Relaxed point defects in Ti3Se (Cmcm)

Each is one defect in a periodic cell, named by the atoms that it adds and removes. Nearby atoms may have rearranged, and its site needn't be the most stable one. Unless it was free, the lattice is the bulk crystal's, which may come from another functional.

One interstitial Ga atom (GaSe16Ti48), relaxed in r2SCAN with the lattice free:
65
Lattice="-6.8845 0.0241 -8.0144 6.8845 9.6628 -0.0291 13.769 19.3738 -16.0869" pbc="T T T"
Ti 12.057 24.746 -22.104
Se 13.8 26.79 -22.122
Ti 10.329 22.967 -20.49
Ti 15.469 27.753 -20.496
Ti 8.551 20.726 -19.812
Ti 13.79 25.553 -19.793
Ti 10.329 18.929 -18.509
Ga 10.329 21.737 -18.182
Ti 12.058 23.73 -18.15
Se 5.169 16.844 -18.107
Ti 6.849 18.92 -18.085
Se 15.49 26.504 -18.12
Ti 1.594 11.204 -16.48
Ti 12.178 20.867 -16.509
Ti 6.865 15.863 -16.427
Ti 17.213 25.482 -16.445
Se 10.329 19.449 -16.151
Ti 3.444 13.342 -15.756
Ti 13.813 22.957 -15.801
Ti 8.563 17.927 -15.685
Ti 18.978 27.59 -15.714
Se 5.172 12.323 -14.102
Ti 5.156 15.08 -14.086
Ti 8.6 15.06 -14.061
Se 6.857 17.103 -14.078
Ti 13.791 19.896 -14.149
Se 15.491 21.968 -14.111
Se 10.329 17.037 -14.023
Ti 10.329 19.888 -13.764
Ti 3.444 13.256 -12.41
Ti 6.863 13.264 -12.429
Ti 8.573 18.069 -12.422
Ti 12.085 18.069 -12.422
Ti 1.715 11.048 -11.739
Ti 5.174 11.048 -11.739
Ti 6.868 15.866 -11.75
Ti 10.329 15.873 -11.734
Ti 3.444 9.216 -10.127
Se 3.444 11.977 -10.071
Se 6.853 12.023 -10.117
Ti 5.156 14.045 -10.102
Ti 8.599 14.043 -10.107
Se 8.604 16.82 -10.093
Se -1.718 7.154 -10.047
Ti 0.04 9.233 -10.041
Ti 0.024 6.176 -8.384
Ti 1.731 11.036 -8.412
Ti 5.158 11.036 -8.412
Ti 10.329 15.898 -8.423
Ti 6.845 13.27 -7.757
Ti -3.44 3.545 -7.706
Ti 1.721 8.415 -7.731
Ti 5.167 8.415 -7.731
Se 3.444 7.468 -6.072
Ti 6.866 10.209 -6.106
Se 8.601 12.299 -6.088
Se -1.718 2.618 -6.038
Ti 1.732 5.393 -6.042
Ti 3.444 10.223 -5.988
Ti 0.025 3.577 -4.386
Ti 5.188 8.379 -4.409
Ti -1.663 1.352 -3.725
Ti 3.444 6.179 -3.733
Se 0.035 2.336 -2.074
Ti 1.732 4.358 -2.059
